Relaxed structures from a DFT study of rock-salt MgO with 2 Be for Mg in 16 formula units; one quasi-random cell, (001) film clamped to the lattice of VN

They can include metastable forms, forms that only their symmetry keeps from distorting, and reference structures, such as a clean host or a free molecule. Many lattices were held, and may come from another functional. Learned potentials proposed many of the starting structures, and made any amorphous part.

A crystal, started in the rock salt structure (2 Be, 14 Mg and 16 O atoms), loosely relaxed in PBEsol while clamped as a (001) film:
32
Lattice="4.1078 4.0533 4.2457 4.0546 4.0809 -4.2816 -4.1126 4.0857 -4.2864" pbc="T T T"
Mg -0.102 6.168 -6.452
O 1.989 6.28 -6.417
Be 2.223 7.905 -6.123
O 2 8.132 -4.488
Mg 4.068 4.124 -4.254
O -2.064 4.217 -4.348
O -0.199 6.096 -4.272
Mg 1.991 6.102 -4.282
Be -1.845 5.76 -3.896
O -2.049 6.084 -2.306
O 4.046 4.075 -2.164
O 1.992 6.137 -2.209
Mg 4.083 6.081 -2.223
Mg 2.015 8.204 -2.183
O 4.063 8.169 -2.209
Mg 0.032 2.031 -2.119
Mg 2.007 4.049 -2.115
O -0.166 4.064 -2.143
Mg -0.028 6.125 -2.147
Mg 4.02 4.073 -0.084
O -0.007 6.136 -0.078
O 4.065 6.124 -0.091
Mg 6.109 6.108 -0.109
Mg 4.069 8.119 -0.077
O 6.088 8.159 -0.109
O -0.012 2.04 -0.023
Mg 0.049 4.047 -0.011
O 2.023 4.161 -0.035
Mg 2.032 6.183 -0.039
O 6.114 6.107 1.92
Mg 2.05 4.085 2.031
O 4.084 4.076 2.064

A crystal, started in the rock salt structure (2 Be, 14 Mg and 16 O atoms), relaxed in PBEsol while clamped as a (001) film:
32
Lattice="4.0826 4.0546 4.245 4.0798 4.0796 -4.2808 -4.0873 4.0844 -4.2856" pbc="T T T"
O 2.012 6.279 -6.428
O 0.135 8.143 -6.439
Be 1.799 7.909 -6.139
O 2.004 8.129 -4.501
O -2.019 4.213 -4.358
Mg 2.043 10.191 -4.409
O -0.159 6.098 -4.285
Mg 2.045 6.101 -4.296
Be -1.798 5.753 -3.905
O 2.052 10.191 -2.38
O -2.018 6.077 -2.318
O 0.019 4.081 -2.182
Mg 0.013 6.09 -2.159
O 2.056 6.138 -2.222
Mg 4.117 6.115 -2.239
Mg 2.05 8.203 -2.195
O 4.095 8.16 -2.231
Mg 4.024 10.168 -2.223
Mg 0.049 2.084 -2.131
Mg 2.059 4.048 -2.126
Mg 0.053 4.048 -0.097
O 0.012 6.139 -0.091
O 4.085 6.121 -0.104
Mg 2.053 6.184 -0.052
O 6.135 8.159 -0.125
Mg 0.038 0.045 -0.039
O 0.007 2.038 -0.034
Mg 4.023 4.074 -0.021
O 2.052 4.163 -0.047
Mg 4.1 8.118 -0.035
Mg 2.047 4.084 2.018
O 4.09 4.085 2.062

A crystal, started in the rock salt structure (2 Be, 14 Mg and 16 O atoms), relaxed in r2SCAN+rVV10 while clamped as a (001) film:
32
Lattice="4.1053 4.0705 4.1912 4.1017 4.1051 -4.2293 -4.1095 4.1094 -4.2336" pbc="T T T"
O 0.128 8.187 -6.36
O 2.008 6.318 -6.349
Be 1.745 7.904 -6.04
O 2.001 8.173 -4.444
Mg 2.056 10.247 -4.37
O -2.025 4.238 -4.299
O -0.153 6.127 -4.232
Mg 2.056 6.13 -4.24
Be -1.756 5.744 -3.829
O 2.064 10.243 -2.351
O -2.023 6.139 -2.293
O 0.056 4.109 -2.163
O 2.07 6.182 -2.191
Mg 4.142 6.155 -2.22
O 4.116 8.206 -2.208
Mg 2.06 8.251 -2.183
Mg 4.032 10.212 -2.206
Mg 0.056 2.106 -2.11
Mg 2.074 4.07 -2.108
Mg 0.025 6.126 -2.128
Mg 0.06 4.066 -0.104
O 2.066 4.212 -0.05
O 0.011 6.175 -0.09
Mg 2.065 6.222 -0.059
O 4.11 6.155 -0.104
O 6.172 8.199 -0.125
Mg 0.04 0.053 -0.047
O -0.029 2.052 -0.04
Mg 4.032 4.102 -0.016
Mg 4.135 8.151 -0.044
Mg 2.059 4.106 1.99
O 4.115 4.109 2.037

A crystal, started in the rock salt structure (2 Be, 14 Mg and 16 O atoms), relaxed in LDA while clamped as a (001) film:
32
Lattice="4.0491 4.0268 4.1783 4.046 4.0521 -4.2108 -4.0542 4.0572 -4.2159" pbc="T T T"
O 1.996 6.233 -6.323
O 0.136 8.089 -6.335
Be 1.795 7.857 -6.049
O 1.989 8.075 -4.419
O -2.004 4.183 -4.28
Mg 2.026 10.121 -4.339
O -0.156 6.058 -4.219
Mg 2.027 6.06 -4.228
Be -1.791 5.721 -3.852
O -2.003 6.043 -2.275
O 2.034 10.122 -2.328
O 2.038 6.097 -2.181
Mg 4.083 6.073 -2.198
Mg 2.031 8.146 -2.165
O 4.06 8.104 -2.189
Mg 3.991 10.1 -2.182
Mg 0.048 2.068 -2.101
Mg 2.041 4.021 -2.097
O 0.012 4.054 -2.147
Mg 0.011 6.051 -2.126
Mg 0.051 4.021 -0.092
O 0.011 6.096 -0.084
Mg 2.035 6.142 -0.051
O 4.052 6.079 -0.096
O 6.084 8.103 -0.112
Mg 0.039 0.043 -0.037
O 0.009 2.024 -0.033
Mg 3.992 4.047 -0.024
O 2.036 4.135 -0.047
Mg 4.063 8.064 -0.035
Mg 2.031 4.057 1.99
O 4.057 4.055 2.033
